Relaxed structures from a DFT study of Cu on Hf's site in HfZrO4 (Pc)

They can include metastable forms and reference structures, such as a clean host or a free molecule. Learned potentials proposed many of the starting structures, and made any amorphous part.

A periodic cell (CuHf23O96Zr24, charge -3), relaxed in HSE06:
144
Lattice="-5.2731 -10.1022 5.0861 -5.25 5.0511 -10.1482 5.2808 -5.0511 -10.1641" pbc="T T T"
Zr -0.129 -1.101 -17.839
O -1.399 -4.869 -16.492
O -1.368 0.209 -16.483
O -0.702 -2.186 -15.953
Hf -2.447 -6.24 -15.234
Hf 0.193 -3.86 -15.234
Hf -2.414 -1.168 -15.231
Cu -4.988 -8.285 -14.873
O -1.185 -4.861 -13.952
O -3.805 -0.178 -13.951
O -1.176 0.183 -13.963
O -3.832 -5.252 -13.948
O -1.942 -7.246 -13.426
O -4.554 -2.884 -13.403
O 0.695 -2.869 -13.429
O -1.929 -2.179 -13.415
O -4.575 -7.988 -12.957
Zr -2.796 -8.959 -12.674
Zr -0.158 -6.239 -12.689
Zr -2.784 -3.877 -12.684
Zr 2.498 -3.877 -12.675
Zr -0.141 -1.18 -12.698
Zr -2.787 1.202 -12.663
Zr -5.436 -6.24 -12.638
O 3.717 -5.037 -11.546
O -4.028 -10.321 -11.368
O -1.389 -9.923 -11.415
O -4.035 -5.244 -11.388
O 1.157 -5.216 -11.418
O -1.433 -4.875 -11.409
O -4.039 -0.202 -11.405
O -1.398 0.177 -11.424
O -0.703 -7.239 -10.863
O -3.344 -2.866 -10.867
O 1.892 -2.865 -10.869
O -5.964 -2.204 -10.875
O -0.723 -2.193 -10.887
O -5.964 -7.191 -10.761
O -3.303 2.121 -10.802
O -3.265 -7.977 -10.704
Hf -2.448 -11.279 -10.152
Hf -5.063 -8.913 -10.154
Hf 0.164 -3.875 -10.155
Hf -2.449 -1.173 -10.155
Hf 0.196 -8.934 -10.147
Hf -2.445 -6.24 -10.123
Hf 2.83 -6.203 -10.144
Hf -5.087 -3.883 -10.128
Hf -5.071 1.176 -10.119
O -3.83 -10.29 -8.865
O -1.193 -9.927 -8.884
O 1.386 -5.253 -8.897
O -3.826 -5.235 -8.866
O -6.457 -4.882 -8.871
O -1.208 -4.868 -8.876
O 3.957 -4.893 -8.865
O -3.819 -0.203 -8.869
O -6.441 0.16 -8.87
O -1.191 0.17 -8.905
O -1.943 -12.297 -8.386
O 3.36 -7.269 -8.355
O -7.151 -2.203 -8.359
O -1.917 -2.19 -8.358
O -4.577 -7.933 -8.293
O 0.701 -7.919 -8.335
O -7.21 -7.217 -8.299
O -1.92 -7.205 -8.291
O -4.543 -2.881 -8.332
O 0.708 -2.881 -8.349
O -4.566 2.165 -8.315
Zr 2.508 -3.896 -7.658
Zr -0.174 -11.329 -7.581
Zr -2.789 -8.914 -7.617
Zr 2.489 -8.914 -7.609
Zr -5.425 -6.228 -7.589
Zr -0.139 -6.224 -7.602
Zr -2.775 -3.869 -7.6
Zr -5.416 -1.196 -7.592
Zr -0.143 -1.186 -7.631
Zr -2.794 1.198 -7.611
Zr -8.101 -3.878 -7.546
O -9.132 -5.412 -6.424
O -1.405 0.175 -6.362
O -4.041 -10.285 -6.335
O 1.204 -10.258 -6.341
O -1.423 -9.842 -6.334
O -4.014 -5.24 -6.327
O 1.248 -5.226 -6.34
O -1.391 -4.854 -6.329
O -6.609 -4.819 -6.316
O -4.042 -0.181 -6.327
O -0.83 -12.237 -5.923
O -8.546 -2.779 -5.901
O -3.345 -7.903 -5.783
O 1.917 -7.9 -5.789
O -5.984 -7.233 -5.792
O -0.693 -7.214 -5.77
O -3.336 -2.855 -5.805
O 1.933 -2.861 -5.775
O -5.933 -2.16 -5.756
O -0.702 -2.192 -5.82
O -3.34 2.175 -5.783
Hf -2.434 -11.286 -5.087
Hf -5.089 -8.916 -5.077
Hf 0.17 -8.927 -5.078
Hf -7.751 -6.187 -5.071
Hf -2.439 -6.221 -5.068
Hf -5.075 -3.874 -5.065
Hf 0.202 -3.851 -5.055
Hf -2.437 -1.169 -5.064
O -3.852 -10.275 -3.815
O -1.215 -9.912 -3.819
O -3.81 -5.216 -3.801
O -6.446 -4.884 -3.805
O -1.179 -4.884 -3.803
O -3.826 -0.186 -3.796
O -1.19 0.188 -3.841
O -9.04 -5.322 -3.704
O -4.553 -7.917 -3.28
O -1.927 -7.233 -3.267
O -1.919 -2.219 -3.315
O -1.967 -12.242 -3.219
O -7.167 -7.26 -3.241
O -4.571 -2.872 -3.247
O 0.699 -2.868 -3.241
Zr -2.794 -8.928 -2.551
Zr -5.426 -6.239 -2.529
Zr -0.156 -6.239 -2.531
Zr -2.779 -3.851 -2.515
Zr -0.145 -1.124 -2.463
O -4.046 -10.287 -1.284
O -1.424 -9.909 -1.254
O -4.057 -5.239 -1.253
O -1.423 -4.888 -1.253
O -3.354 -7.904 -0.759
O -5.993 -7.244 -0.731
O -3.361 -2.856 -0.724
O -0.713 -2.224 -0.703
Hf -2.473 -11.273 0.029
Hf -5.091 -8.929 -0.011
Hf -2.458 -6.247 0.024
O -3.864 -10.252 1.228
O -3.807 -5.201 1.265
O -4.555 -7.888 1.743

A periodic cell (CuHf23O96Zr24, charge -2, net moment 1 μB), relaxed in HSE06:
144
Lattice="-5.2731 -10.1022 5.0861 -5.25 5.0511 -10.1482 5.2808 -5.0511 -10.1641" pbc="T T T"
Zr -0.13 -1.098 -17.852
O -1.408 -4.873 -16.489
O -1.37 0.205 -16.525
O -0.701 -2.182 -15.974
Hf -2.458 -6.252 -15.228
Hf 0.181 -3.857 -15.237
Hf -2.415 -1.166 -15.244
Cu -5.008 -8.746 -15.052
O -3.824 -5.239 -13.952
O -1.19 -4.867 -13.96
O -3.805 -0.18 -13.959
O -1.175 0.182 -13.984
O -1.918 -7.232 -13.421
O -4.554 -2.88 -13.406
O 0.695 -2.871 -13.432
O -1.924 -2.179 -13.43
O -4.524 -7.902 -13.075
Zr -2.789 -8.921 -12.676
Zr -0.152 -6.238 -12.691
Zr -2.777 -3.869 -12.683
Zr 2.487 -3.887 -12.693
Zr -0.14 -1.179 -12.702
Zr -2.784 1.195 -12.676
Zr -5.418 -6.224 -12.638
O 3.732 -5.024 -11.56
O -4.02 -10.312 -11.411
O -1.39 -9.919 -11.402
O -4.03 -5.235 -11.385
O 1.169 -5.22 -11.418
O -1.424 -4.871 -11.409
O -4.038 -0.196 -11.411
O -1.397 0.176 -11.433
O -0.701 -7.242 -10.864
O -3.346 -2.856 -10.871
O 1.911 -2.87 -10.877
O -5.97 -2.195 -10.854
O -0.719 -2.192 -10.891
O -5.959 -7.203 -10.779
O -3.305 2.131 -10.821
O -3.274 -7.964 -10.738
Hf -5.055 -8.915 -10.158
Hf 2.825 -6.205 -10.171
Hf 0.171 -3.871 -10.157
Hf -2.45 -1.169 -10.157
Hf -2.437 -11.281 -10.143
Hf 0.19 -8.939 -10.139
Hf -2.437 -6.237 -10.124
Hf -5.084 -3.877 -10.125
Hf -5.07 1.177 -10.133
O 4.052 -4.808 -8.963
O -3.823 -10.289 -8.882
O -1.18 -9.941 -8.864
O -3.818 -5.23 -8.864
O 1.427 -5.235 -8.896
O -6.455 -4.877 -8.86
O -1.19 -4.874 -8.876
O -3.822 -0.186 -8.873
O -6.447 0.18 -8.866
O -1.194 0.182 -8.907
O 3.353 -7.206 -8.351
O 0.714 -2.87 -8.357
O -1.919 -2.188 -8.363
O -1.931 -12.291 -8.338
O -4.564 -7.937 -8.303
O 0.715 -7.913 -8.34
O -7.201 -7.221 -8.307
O -1.914 -7.221 -8.302
O -4.552 -2.873 -8.332
O -7.189 -2.188 -8.318
O -4.559 2.2 -8.337
Zr 2.505 -3.871 -7.657
Zr -2.778 -8.929 -7.609
Zr 2.493 -8.9 -7.611
Zr -5.418 -6.237 -7.592
Zr -0.137 -6.229 -7.601
Zr -2.778 -3.865 -7.598
Zr -5.428 -1.191 -7.592
Zr -0.149 -1.18 -7.633
Zr -2.796 1.202 -7.609
Zr -0.158 -11.348 -7.543
Zr -8.101 -3.891 -7.543
O -9.165 -5.402 -6.423
O -1.411 0.176 -6.368
O -4.041 -10.288 -6.344
O 1.221 -10.271 -6.336
O -1.414 -9.916 -6.324
O -4.023 -5.242 -6.324
O 1.242 -5.223 -6.344
O -1.399 -4.863 -6.33
O -6.628 -4.836 -6.314
O -4.056 -0.174 -6.333
O -0.732 -12.304 -5.777
O -3.338 -7.913 -5.786
O 1.915 -7.899 -5.798
O -5.982 -7.236 -5.788
O -0.704 -7.237 -5.784
O -8.651 -2.864 -5.773
O -3.356 -2.85 -5.811
O 1.932 -2.858 -5.795
O -5.985 -2.188 -5.775
O -0.712 -2.197 -5.828
O -3.338 2.177 -5.774
Hf -2.423 -11.313 -5.064
Hf -5.082 -8.924 -5.081
Hf 0.176 -8.931 -5.069
Hf -7.746 -6.196 -5.079
Hf -2.443 -6.226 -5.066
Hf -5.083 -3.88 -5.063
Hf 0.197 -3.857 -5.063
Hf -2.444 -1.172 -5.075
O -1.194 0.181 -3.854
O -3.842 -10.28 -3.819
O -1.211 -9.902 -3.806
O -9.106 -5.19 -3.81
O -3.819 -5.222 -3.799
O -6.46 -4.877 -3.797
O -1.181 -4.887 -3.806
O -3.834 -0.192 -3.805
O -4.568 -7.92 -3.273
O -1.933 -7.231 -3.26
O -4.568 -2.873 -3.256
O 0.704 -2.868 -3.26
O -1.922 -2.22 -3.322
O -1.949 -12.241 -3.216
O -7.208 -7.219 -3.234
Zr -2.795 -8.927 -2.545
Zr -5.43 -6.235 -2.524
Zr -0.159 -6.24 -2.527
Zr -2.782 -3.856 -2.519
Zr -0.153 -1.142 -2.494
O -4.052 -10.285 -1.281
O -1.424 -4.885 -1.253
O -1.428 -9.901 -1.241
O -4.057 -5.239 -1.247
O -3.358 -7.901 -0.742
O -5.994 -7.247 -0.723
O -3.36 -2.855 -0.727
O -0.718 -2.223 -0.718
Hf -2.465 -11.275 0.025
Hf -5.089 -8.931 -0.01
Hf -2.467 -6.239 0.027
O -3.849 -10.249 1.231
O -3.815 -5.208 1.281
O -4.566 -7.911 1.782

A periodic cell (CuHf23O96Zr24, charge +1, net moment 4 μB), relaxed in HSE06:
144
Lattice="-5.2731 -10.1022 5.0861 -5.25 5.0511 -10.1482 5.2808 -5.0511 -10.1641" pbc="T T T"
Zr -0.129 -1.19 -17.774
O -1.453 -4.897 -16.488
O -1.402 0.19 -16.488
O -0.705 -2.212 -15.978
Hf -2.443 -6.227 -15.215
Hf 0.208 -3.893 -15.244
Hf -2.406 -1.203 -15.238
O -3.801 -5.217 -13.964
O -1.149 -4.895 -13.962
O -3.803 -0.198 -13.964
O -1.175 0.163 -13.962
O -4.544 -7.902 -13.422
O -1.897 -7.251 -13.432
O -4.547 -2.873 -13.406
O 0.728 -2.897 -13.414
O -1.9 -2.194 -13.425
Zr -2.785 -8.914 -12.669
Zr -5.413 -6.233 -12.677
Zr -0.116 -6.247 -12.696
Zr -2.763 -3.87 -12.68
Zr 2.499 -3.875 -12.704
Zr -0.125 -1.197 -12.687
Zr -2.755 1.184 -12.684
O -4.047 -10.277 -11.405
O -1.407 -9.917 -11.407
O -4.038 -5.233 -11.412
O 1.238 -5.23 -11.438
O -1.394 -4.869 -11.415
O 3.878 -4.86 -11.416
O -4.024 -0.185 -11.426
O -1.392 0.191 -11.423
O -3.354 -7.903 -10.873
O -6 -7.256 -10.882
O -0.71 -7.244 -10.88
O -3.337 -2.865 -10.859
O 1.92 -2.851 -10.882
O -5.978 -2.203 -10.859
O -0.705 -2.183 -10.878
O -3.345 2.203 -10.911
Hf 0.177 -8.933 -10.152
Hf -2.44 -6.236 -10.166
Hf 2.826 -6.225 -10.156
Hf 0.199 -3.861 -10.159
Hf -2.446 -1.166 -10.165
Hf -2.451 -11.275 -10.141
Hf -5.089 -8.927 -10.14
Hf -5.079 -3.882 -10.138
Hf -5.066 1.17 -10.135
O -3.825 -10.279 -8.875
O -1.195 -9.914 -8.874
O -3.82 -5.239 -8.891
O 1.437 -5.215 -8.9
O -6.442 -4.878 -8.861
O -1.2 -4.86 -8.882
O 4.075 -4.868 -8.891
O -3.816 -0.182 -8.912
O -6.464 0.19 -8.876
O -1.193 0.194 -8.913
O -4.542 2.208 -8.383
O -1.921 -12.285 -8.342
O -4.558 -7.909 -8.338
O 0.699 -7.912 -8.348
O -7.169 -7.234 -8.334
O -1.922 -7.21 -8.338
O 3.332 -7.224 -8.348
O -4.519 -2.866 -8.313
O 0.7 -2.854 -8.336
O -7.194 -2.191 -8.341
O -1.895 -2.168 -8.336
Zr -2.759 -3.874 -7.698
Zr -0.152 -1.111 -7.676
Zr -0.15 -11.287 -7.608
Zr -2.786 -8.909 -7.611
Zr 2.48 -8.919 -7.608
Zr -5.406 -6.223 -7.579
Zr -0.139 -6.247 -7.63
Zr -8.05 -3.865 -7.593
Zr 2.477 -3.858 -7.618
Zr -5.417 -1.157 -7.615
Zr -2.789 1.143 -7.55
O 1.244 -5.266 -6.35
O -4.17 -0.061 -6.444
O -4.036 -10.264 -6.332
O 1.194 -10.275 -6.336
O -1.418 -9.891 -6.326
O -9.305 -5.227 -6.303
O -4.019 -5.098 -6.326
O -6.687 -4.872 -6.306
O -1.406 -4.726 -6.295
O -1.368 0.184 -6.335
O -0.718 -12.282 -5.795
O -3.364 -7.852 -5.816
O 1.904 -7.912 -5.8
O -5.975 -7.221 -5.783
O -0.716 -7.185 -5.799
O 1.854 -2.851 -5.792
O -8.604 -2.848 -5.795
O -5.906 -2.2 -5.789
O -3.348 2.215 -5.792
O -3.246 -2.641 -5.725
O -0.76 -2.193 -5.711
Hf 0.177 -13.965 -5.066
Hf -2.447 -11.276 -5.075
Hf -5.079 -8.905 -5.081
Hf 0.174 -8.911 -5.073
Hf -2.45 -6.203 -5.058
Hf -7.734 -6.244 -5.035
Hf 0.246 -3.994 -5.026
Hf -5.148 -3.891 -5.003
Cu -2.27 -1.129 -4.766
O -3.753 -0.196 -3.865
O -3.838 -10.273 -3.807
O -1.197 -9.923 -3.799
O -9.095 -5.21 -3.786
O -3.828 -5.226 -3.801
O -6.468 -4.887 -3.783
O -1.191 -4.887 -3.776
O -1.173 0.151 -3.785
O -1.937 -12.279 -3.266
O -4.56 -7.931 -3.26
O -1.935 -7.241 -3.279
O 0.71 -2.875 -3.288
O -7.198 -7.243 -3.243
O -4.565 -2.9 -3.232
O -1.928 -2.167 -3.166
Zr -2.783 -8.917 -2.524
Zr -5.438 -6.267 -2.504
Zr -0.161 -6.26 -2.501
Zr -2.803 -3.884 -2.486
Zr -0.115 -1.199 -2.485
O -4.056 -10.326 -1.248
O -1.42 -9.917 -1.244
O -4.053 -5.241 -1.248
O -1.422 -4.886 -1.241
O -3.364 -7.921 -0.728
O -5.984 -7.235 -0.7
O -3.364 -2.864 -0.697
O -0.726 -2.202 -0.717
Hf -2.456 -11.283 0.02
Hf -5.099 -8.936 -0.004
Hf -2.473 -6.236 0.024
O -3.829 -10.284 1.282
O -3.846 -5.228 1.281
O -4.585 -7.934 1.818

A periodic cell (CuHf23O96Zr24, charge +2, net moment 3 μB), relaxed in HSE06:
144
Lattice="-5.2731 -10.1022 5.0861 -5.25 5.0511 -10.1482 5.2808 -5.0511 -10.1641" pbc="T T T"
Zr -0.125 -1.194 -17.744
O -1.383 -4.856 -16.481
O -1.369 0.186 -16.479
O -0.611 -2.186 -15.93
Hf -2.44 -6.221 -15.231
Hf 0.175 -3.9 -15.193
Hf -2.427 -1.165 -15.214
O -3.828 -5.228 -13.967
O -1.194 -4.87 -13.955
O -3.801 -0.174 -13.957
O -1.165 0.167 -13.948
O -4.549 -7.917 -13.43
O -1.916 -7.217 -13.43
O -4.548 -2.866 -13.415
O 0.772 -2.884 -13.389
O -1.895 -2.199 -13.427
Zr -2.784 -8.884 -12.73
Zr -0.156 -6.25 -12.683
Zr -5.428 -6.217 -12.706
Zr -2.791 -3.875 -12.677
Zr -0.146 -1.217 -12.683
Zr -2.77 1.185 -12.673
Zr 2.425 -3.949 -12.593
O -1.366 -9.904 -11.452
O -3.983 -10.267 -11.371
O 1.229 -5.252 -11.402
O -4.048 -5.236 -11.417
O -1.41 -4.873 -11.407
O 3.873 -4.88 -11.37
O -4.038 -0.19 -11.409
O -1.4 0.17 -11.41
O -3.337 -7.916 -10.875
O -5.982 -7.222 -10.888
O -0.711 -7.242 -10.876
O -3.36 -2.858 -10.877
O -6.019 -2.201 -10.871
O -0.712 -2.202 -10.877
O -3.333 2.178 -10.849
O 1.9 -2.934 -10.733
Cu -2.56 -10.374 -10.175
Hf 0.233 -8.894 -10.175
Hf -2.451 -1.191 -10.155
Hf -5.12 -8.875 -10.12
Hf -2.457 -6.223 -10.143
Hf 2.831 -6.232 -10.11
Hf -5.091 -3.877 -10.147
Hf 0.158 -3.885 -10.113
Hf -5.072 1.165 -10.141
O -1.256 -9.96 -8.965
O -3.798 -10.238 -8.883
O -3.839 -5.226 -8.886
O 1.435 -5.247 -8.868
O -6.476 -4.864 -8.882
O -1.212 -4.882 -8.866
O 4.082 -4.881 -8.864
O -3.829 -0.191 -8.889
O -6.459 0.183 -8.87
O -1.194 0.175 -8.879
O -7.182 -7.241 -8.351
O -4.564 -7.905 -8.332
O 0.702 -7.941 -8.338
O -1.916 -7.232 -8.342
O 3.369 -7.229 -8.315
O -4.568 -2.867 -8.339
O 0.675 -2.902 -8.284
O -7.208 -2.166 -8.33
O -1.927 -2.177 -8.337
O -4.522 2.179 -8.298
Zr -2.753 1.164 -7.674
O -1.943 -12.17 -7.597
Zr -0.075 -11.244 -7.627
Zr -2.776 -8.871 -7.559
Zr 2.496 -8.914 -7.603
Zr -5.425 -6.216 -7.602
Zr -0.141 -6.224 -7.594
Zr -8.052 -3.854 -7.583
Zr -2.792 -3.869 -7.607
Zr 2.487 -3.853 -7.614
Zr -5.411 -1.182 -7.594
Zr -0.151 -1.204 -7.608
O -4.034 -10.291 -6.354
O -1.341 -9.849 -6.359
O 1.251 -10.287 -6.345
O -9.298 -5.251 -6.313
O -4.038 -5.225 -6.336
O 1.239 -5.233 -6.328
O -6.676 -4.862 -6.33
O -1.4 -4.843 -6.329
O -4.027 -0.142 -6.325
O -1.42 0.232 -6.301
O -0.684 -12.285 -5.806
O -3.35 -7.906 -5.79
O 1.945 -7.905 -5.802
O -5.985 -7.241 -5.798
O -0.705 -7.214 -5.787
O -8.623 -2.865 -5.772
O 1.924 -2.86 -5.795
O -3.356 -2.84 -5.797
O -5.985 -2.181 -5.793
O -0.71 -2.15 -5.762
O -3.21 2.155 -5.738
Hf 0.192 -14.032 -5.059
Hf -2.46 -11.284 -5.143
Hf -5.093 -8.935 -5.079
Hf 0.185 -8.906 -5.077
Hf -7.706 -6.237 -5.061
Hf -2.441 -6.215 -5.069
Hf -5.084 -3.861 -5.075
Hf 0.19 -3.866 -5.071
Hf -2.467 -1.175 -5.058
O -3.838 -10.304 -3.833
O -1.218 -9.92 -3.839
O -9.103 -5.237 -3.781
O -3.834 -5.226 -3.817
O -6.472 -4.852 -3.807
O -1.199 -4.866 -3.801
O -3.867 -0.205 -3.792
O -1.252 0.225 -3.752
O -1.933 -12.277 -3.292
O -4.544 -7.921 -3.309
O -7.157 -7.234 -3.254
O -1.934 -7.23 -3.265
O -4.566 -2.881 -3.251
O 0.697 -2.875 -3.246
O -1.938 -2.16 -3.247
Zr -2.8 -8.935 -2.578
Zr -5.382 -6.221 -2.589
Zr -0.161 -6.236 -2.531
Zr -2.78 -3.867 -2.534
Zr -0.17 -1.208 -2.501
O -4.035 -10.299 -1.265
O -1.434 -9.898 -1.274
O -4.03 -5.207 -1.282
O -1.406 -4.853 -1.251
O -3.455 -7.87 -0.724
O -5.696 -7.265 -0.74
O -3.34 -2.85 -0.705
O -0.714 -2.193 -0.693
Hf -2.456 -11.278 0.003
Hf -2.452 -6.205 0.006
Hf -5.086 -9.048 0.058
O -3.852 -10.295 1.287
O -3.847 -5.213 1.26
O -4.603 -7.927 1.837

A periodic cell (CuHf23O96Zr24, charge +1, net moment 4 μB), relaxed in HSE06:
144
Lattice="-5.2731 -10.1022 5.0861 -5.25 5.0511 -10.1482 5.2808 -5.0511 -10.1641" pbc="T T T"
Zr -0.123 -1.172 -17.757
O -1.389 -4.858 -16.476
O -1.41 0.171 -16.488
O -0.617 -2.186 -15.933
Hf -2.444 -6.226 -15.22
Hf 0.168 -3.887 -15.179
Hf -2.441 -1.164 -15.218
O -3.819 -5.219 -13.962
O -1.189 -4.872 -13.95
O -3.818 -0.177 -13.96
O -1.203 0.188 -13.962
O -4.543 -7.908 -13.45
O -1.918 -7.228 -13.421
O -4.543 -2.861 -13.409
O 0.772 -2.888 -13.385
O -1.886 -2.195 -13.433
Zr -2.77 -8.922 -12.693
Zr -0.162 -6.265 -12.675
Zr -5.419 -6.234 -12.696
Zr -2.783 -3.867 -12.673
Zr -0.13 -1.177 -12.71
Zr -2.771 1.185 -12.683
Zr 2.422 -3.949 -12.582
O -1.316 -9.891 -11.488
O -4.071 -10.231 -11.448
O 1.221 -5.251 -11.401
O -4.05 -5.234 -11.414
O -1.415 -4.876 -11.403
O 3.869 -4.891 -11.374
O -4.028 -0.19 -11.411
O -1.386 0.18 -11.421
O -3.335 -7.916 -10.878
O -5.983 -7.239 -10.887
O -0.704 -7.24 -10.863
O -3.353 -2.854 -10.873
O -6.013 -2.201 -10.878
O -0.705 -2.197 -10.874
O -3.328 2.179 -10.854
O 1.905 -2.94 -10.725
Cu -2.546 -10.659 -10.189
Hf 0.193 -8.938 -10.172
Hf -2.434 -1.185 -10.163
Hf -5.097 -8.916 -10.136
Hf -2.456 -6.238 -10.136
Hf 2.818 -6.246 -10.113
Hf -5.089 -3.875 -10.149
Hf 0.152 -3.88 -10.115
Hf -5.062 1.168 -10.14
O -3.875 -10.274 -8.86
O -1.204 -9.972 -8.906
O -3.833 -5.22 -8.887
O 1.433 -5.246 -8.869
O -6.468 -4.868 -8.89
O -1.211 -4.884 -8.863
O 4.08 -4.873 -8.873
O -3.816 -0.185 -8.887
O -6.443 0.182 -8.868
O -1.189 0.185 -8.882
O -4.553 -7.903 -8.351
O 0.706 -7.937 -8.336
O -7.189 -7.23 -8.34
O -1.919 -7.247 -8.338
O 3.358 -7.234 -8.33
O -4.567 -2.861 -8.34
O 0.669 -2.896 -8.284
O -7.195 -2.166 -8.333
O -1.925 -2.171 -8.34
O -4.518 2.184 -8.302
Zr -2.747 1.181 -7.678
O -1.944 -12.176 -7.604
Zr -0.081 -11.222 -7.624
Zr -2.78 -8.937 -7.613
Zr 2.494 -8.908 -7.605
Zr -5.413 -6.226 -7.613
Zr -0.147 -6.242 -7.599
Zr -2.79 -3.866 -7.612
Zr 2.479 -3.858 -7.615
Zr -8.054 -3.849 -7.597
Zr -5.405 -1.174 -7.588
Zr -0.15 -1.196 -7.61
O -6.673 -4.854 -6.351
O -4.024 -10.3 -6.33
O 1.246 -10.279 -6.335
O -1.353 -9.851 -6.33
O -9.297 -5.247 -6.328
O -4.039 -5.218 -6.342
O 1.218 -5.23 -6.331
O -1.414 -4.842 -6.326
O -4.029 -0.103 -6.322
O -1.424 0.248 -6.3
O -0.693 -12.29 -5.802
O -3.344 -7.909 -5.814
O 1.938 -7.903 -5.804
O -5.975 -7.235 -5.805
O -0.698 -7.207 -5.773
O -8.62 -2.857 -5.792
O 1.913 -2.861 -5.792
O -3.36 -2.82 -5.811
O -5.981 -2.172 -5.79
O -0.715 -2.143 -5.765
O -3.207 2.262 -5.748
Hf 0.199 -14.026 -5.061
Hf -2.458 -11.284 -5.127
Hf -5.072 -8.919 -5.077
Hf 0.18 -8.908 -5.069
Hf -7.7 -6.226 -5.081
Hf -2.448 -6.229 -5.078
Hf -5.083 -3.858 -5.088
Hf 0.176 -3.867 -5.076
Hf -2.469 -1.163 -5.059
O -3.833 -10.298 -3.819
O -1.21 -9.926 -3.821
O -9.091 -5.235 -3.81
O -3.832 -5.218 -3.822
O -6.47 -4.857 -3.847
O -1.205 -4.862 -3.8
O -3.864 -0.204 -3.791
O -1.25 0.23 -3.755
O -1.939 -12.277 -3.279
O -4.534 -7.91 -3.308
O -7.153 -7.225 -3.266
O -1.93 -7.23 -3.268
O -4.565 -2.882 -3.26
O -1.939 -2.157 -3.253
O 0.693 -2.875 -3.248
Zr -2.799 -8.93 -2.568
Zr -5.389 -6.183 -2.595
Zr -0.161 -6.23 -2.537
Zr -2.782 -3.863 -2.528
Zr -0.172 -1.204 -2.504
O -4.038 -10.298 -1.263
O -1.435 -9.902 -1.267
O -4.006 -5.225 -1.278
O -1.394 -4.849 -1.25
O -3.442 -7.876 -0.716
O -5.704 -7.261 -0.747
O -3.352 -2.857 -0.713
O -0.713 -2.196 -0.698
Hf -2.449 -11.286 0.001
Hf -2.444 -6.201 0.006
Hf -5.079 -9.039 0.06
O -3.851 -10.295 1.28
O -3.824 -5.211 1.262
O -4.6 -7.92 1.824
